Relaxed structures: P63/mmc BaAgP(0001) on Fd-3m Si(111)

6 cells of BaAgP(0001) on 8 of Si(111), with [1-100] along [10-1]; the film is strained by −1.1% and −1.1% in the plane and +1.0% along its normal. The learned potential PET-MAD placed the film on the substrate, for up to three pairs of terminations. DFT then relaxed up to 6 Å on each side of the interface, with the rest of the substrate held and the rest of the film rigid, and the same atoms of each slab alone.

The interface (30 Ag, 30 Ba, 8 H, 30 P and 128 Si atoms), relaxed in r2SCAN+rVV10:
226
Lattice="7.6806 0 0 0 13.3032 0 0 0 64" pbc="T T F"
H 0.012 0.006 7.559
H 3.852 0.006 7.559
H 1.932 3.332 7.559
H 5.772 3.332 7.559
H 0.012 6.657 7.559
H 3.852 6.657 7.559
H 1.932 9.983 7.559
H 5.772 9.983 7.559
Si 0.009 0.004 9.053
Si 3.849 0.004 9.053
Si 1.929 3.33 9.053
Si 5.769 3.33 9.053
Si 0.009 6.655 9.053
Si 3.849 6.655 9.053
Si 1.929 9.981 9.053
Si 5.769 9.981 9.053
Si 1.928 1.111 9.809
Si 5.768 1.111 9.809
Si 0.008 4.437 9.809
Si 3.848 4.437 9.809
Si 1.928 7.763 9.809
Si 5.768 7.763 9.809
Si 0.008 11.088 9.809
Si 3.848 11.088 9.809
Si 1.929 1.112 12.158
Si 5.77 1.112 12.158
Si 0.009 4.438 12.158
Si 3.85 4.438 12.158
Si 1.929 7.764 12.158
Si 5.77 7.764 12.158
Si 0.009 11.09 12.158
Si 3.85 11.09 12.158
Si 0.01 2.22 12.937
Si 3.85 2.22 12.937
Si 1.93 5.546 12.937
Si 5.77 5.546 12.937
Si 0.01 8.872 12.937
Si 3.85 8.872 12.937
Si 1.93 12.198 12.937
Si 5.77 12.198 12.937
Si 0 2.217 15.284
Si 3.84 2.217 15.284
Si 1.92 5.543 15.284
Si 5.76 5.543 15.284
Si 0 8.869 15.284
Si 3.84 8.869 15.284
Si 1.92 12.195 15.284
Si 5.76 12.195 15.284
Si 0 0 16.068
Si 3.84 0 16.068
Si 1.92 3.326 16.068
Si 5.76 3.326 16.068
Si 0 6.652 16.068
Si 3.84 6.652 16.068
Si 1.92 9.977 16.068
Si 5.76 9.977 16.068
Si 0 0 18.419
Si 3.84 0 18.419
Si 1.92 3.326 18.419
Si 5.76 3.326 18.419
Si 0 6.652 18.419
Si 3.84 6.652 18.419
Si 1.92 9.977 18.419
Si 5.76 9.977 18.419
Si 1.92 1.109 19.203
Si 5.76 1.109 19.203
Si 0 4.434 19.203
Si 3.84 4.434 19.203
Si 1.92 7.76 19.203
Si 5.76 7.76 19.203
Si 0 11.086 19.203
Si 3.84 11.086 19.203
Si 1.92 1.109 21.555
Si 5.76 1.109 21.555
Si 0 4.434 21.555
Si 3.84 4.434 21.555
Si 1.92 7.76 21.555
Si 5.76 7.76 21.555
Si 0 11.086 21.555
Si 3.84 11.086 21.555
Si 0 2.217 22.339
Si 3.84 2.217 22.339
Si 1.92 5.543 22.339
Si 5.76 5.543 22.339
Si 0 8.869 22.339
Si 3.84 8.869 22.339
Si 1.92 12.195 22.339
Si 5.76 12.195 22.339
Si 0 2.217 24.691
Si 3.84 2.217 24.691
Si 1.92 5.543 24.691
Si 5.76 5.543 24.691
Si 0 8.869 24.691
Si 3.84 8.869 24.691
Si 1.92 12.195 24.691
Si 5.76 12.195 24.691
Si 0 0 25.475
Si 3.84 0 25.475
Si 1.92 3.326 25.475
Si 5.76 3.326 25.475
Si 0 6.652 25.475
Si 3.84 6.652 25.475
Si 1.92 9.977 25.475
Si 5.76 9.977 25.475
Si 1.949 3.337 27.829
Si 5.766 3.305 27.83
Si 3.855 6.632 27.832
Si 7.655 6.66 27.829
Si 5.761 9.944 27.838
Si 1.938 9.956 27.847
Si 3.848 13.275 27.832
Si 7.677 13.279 27.834
Si 1.919 1.111 28.545
Si 5.762 1.089 28.624
Si 0.01 4.434 28.567
Si 1.921 7.719 28.599
Si 3.866 11.07 28.646
Si 7.68 11.058 28.601
Si 3.869 4.431 28.655
Si 5.744 7.746 28.67
Si 2.041 1.113 30.877
Si 5.665 1.131 31.036
Si 4.012 4.367 31.046
Si 7.582 4.494 30.953
Si 5.705 7.704 31.031
Si 1.939 7.821 30.995
Si 0.087 11.02 30.976
Si 3.751 10.993 31.048
Si 1.998 5.515 31.071
Si 5.751 12.131 31.299
Si 0.031 2.21 31.353
Si 7.628 8.792 31.79
Si 1.92 12.271 31.81
Si 3.809 2.216 31.998
Si 3.841 8.81 31.961
Si 5.787 5.58 32.062
Ba 1.019 5.936 34.147
Ba 1.459 1.282 34.3
Ba 1.588 10.19 34.299
Ag 6.257 1.34 36.231
Ag 6.192 5.759 36.233
Ag 6.288 10.203 36.24
Ag 2.538 3.594 36.406
P 7.661 3.559 36.363
P 7.664 7.997 36.444
P 7.679 12.412 36.42
Ag 2.56 7.964 36.48
Ag 2.572 12.416 36.531
P 3.783 1.349 36.708
P 3.744 5.77 36.673
P 3.815 10.194 36.74
Ba 5.112 3.558 38.648
Ba 1.192 1.354 38.685
Ba 1.178 5.758 38.677
Ba 5.126 7.973 38.667
Ba 1.2 10.195 38.706
Ba 5.144 12.426 38.666
Ag 3.791 1.334 40.98
P 6.351 1.334 40.98
P 2.511 3.551 40.98
Ag 7.631 3.551 40.98
Ag 3.791 5.768 40.98
P 6.351 5.768 40.98
P 2.511 7.985 40.98
Ag 7.631 7.985 40.98
Ag 3.791 10.203 40.98
P 6.351 10.203 40.98
P 2.511 12.42 40.98
Ag 7.631 12.42 40.98
Ba 1.231 1.334 43.219
Ba 5.071 3.551 43.219
Ba 1.231 5.768 43.219
Ba 5.071 7.985 43.219
Ba 1.231 10.203 43.219
Ba 5.071 12.42 43.219
P 3.791 1.334 45.458
Ag 6.351 1.334 45.458
Ag 2.511 3.551 45.458
P 7.631 3.551 45.458
P 3.791 5.768 45.458
Ag 6.351 5.768 45.458
Ag 2.511 7.985 45.458
P 7.631 7.985 45.458
P 3.791 10.203 45.458
Ag 6.351 10.203 45.458
Ag 2.511 12.42 45.458
P 7.631 12.42 45.458
Ba 1.231 1.334 47.696
Ba 5.071 3.551 47.696
Ba 1.231 5.768 47.696
Ba 5.071 7.985 47.696
Ba 1.231 10.203 47.696
Ba 5.071 12.42 47.696
Ag 3.791 1.334 49.935
P 6.351 1.334 49.935
P 2.511 3.551 49.935
Ag 7.631 3.551 49.935
Ag 3.791 5.768 49.935
P 6.351 5.768 49.935
P 2.511 7.985 49.935
Ag 7.631 7.985 49.935
Ag 3.791 10.203 49.935
P 6.351 10.203 49.935
P 2.511 12.42 49.935
Ag 7.631 12.42 49.935
Ba 1.277 1.331 52.183
Ba 5.026 3.548 52.162
Ba 1.277 5.766 52.183
Ba 5.026 7.983 52.162
Ba 1.277 10.2 52.183
Ba 5.026 12.417 52.162
P 7.59 3.55 54.183
P 7.59 7.984 54.183
P 7.59 12.419 54.183
Ag 6.464 1.332 54.338
Ag 6.464 5.766 54.338
Ag 6.464 10.201 54.338
P 3.791 1.329 54.557
Ag 2.362 3.543 54.603
P 3.791 5.763 54.557
Ag 2.362 7.977 54.603
P 3.791 10.197 54.557
Ag 2.362 12.412 54.603
Ba 5.159 3.549 56.27
Ba 5.159 7.983 56.27
Ba 5.159 12.418 56.27

The strained slab of P63/mmc BaAgP(0001) alone (30 Ag, 30 Ba and 30 P atoms), relaxed in r2SCAN+rVV10:
90
Lattice="7.6806 0 0 0 13.3032 0 0 0 35.84" pbc="T T F"
Ba 1.283 1.336 7.119
Ba 1.283 5.77 7.119
Ba 1.283 10.205 7.119
Ag 6.161 1.334 8.779
P 7.585 3.553 8.79
Ag 6.161 5.769 8.779
P 7.585 7.987 8.79
Ag 6.161 10.203 8.778
P 7.585 12.421 8.79
Ag 2.581 3.554 9.036
Ag 2.581 7.988 9.036
Ag 2.58 12.422 9.036
P 3.703 1.336 9.173
P 3.703 5.771 9.173
P 3.703 10.205 9.174
Ba 1.142 1.337 11.227
Ba 5.073 3.554 11.187
Ba 1.141 5.771 11.227
Ba 5.073 7.988 11.188
Ba 1.142 10.206 11.227
Ba 5.073 12.422 11.187
Ag 3.743 1.338 13.443
P 6.303 1.338 13.443
P 2.462 3.555 13.443
Ag 7.583 3.555 13.443
Ag 3.743 5.772 13.443
P 6.303 5.772 13.443
P 2.462 7.989 13.443
Ag 7.583 7.989 13.443
Ag 3.743 10.207 13.443
P 6.303 10.207 13.443
P 2.462 12.424 13.443
Ag 7.583 12.424 13.443
Ba 1.182 1.338 15.682
Ba 5.023 3.555 15.682
Ba 1.182 5.772 15.682
Ba 5.023 7.989 15.682
Ba 1.182 10.207 15.682
Ba 5.023 12.424 15.682
P 3.743 1.338 17.921
Ag 6.303 1.338 17.921
Ag 2.462 3.555 17.921
P 7.583 3.555 17.921
P 3.743 5.772 17.921
Ag 6.303 5.772 17.921
Ag 2.462 7.989 17.921
P 7.583 7.989 17.921
P 3.743 10.207 17.921
Ag 6.303 10.207 17.921
Ag 2.462 12.424 17.921
P 7.583 12.424 17.921
Ba 1.182 1.338 20.16
Ba 5.023 3.555 20.16
Ba 1.182 5.772 20.16
Ba 5.023 7.989 20.16
Ba 1.182 10.207 20.16
Ba 5.023 12.424 20.16
Ag 3.743 1.338 22.398
P 6.303 1.338 22.398
P 2.462 3.555 22.398
Ag 7.583 3.555 22.398
Ag 3.743 5.772 22.398
P 6.303 5.772 22.398
P 2.462 7.989 22.398
Ag 7.583 7.989 22.398
Ag 3.743 10.207 22.398
P 6.303 10.207 22.398
P 2.462 12.424 22.398
Ag 7.583 12.424 22.398
Ba 1.229 1.336 24.647
Ba 4.977 3.552 24.625
Ba 1.229 5.77 24.647
Ba 4.977 7.987 24.625
Ba 1.229 10.204 24.647
Ba 4.977 12.421 24.625
P 7.541 3.554 26.646
P 7.541 7.988 26.646
P 7.541 12.423 26.646
Ag 6.415 1.336 26.802
Ag 6.415 5.771 26.802
Ag 6.415 10.205 26.802
P 3.743 1.333 27.021
P 3.743 5.767 27.021
P 3.743 10.201 27.021
Ag 2.313 3.547 27.066
Ag 2.313 7.981 27.066
Ag 2.313 12.416 27.066
Ba 5.111 3.553 28.734
Ba 5.111 7.987 28.734
Ba 5.111 12.421 28.734
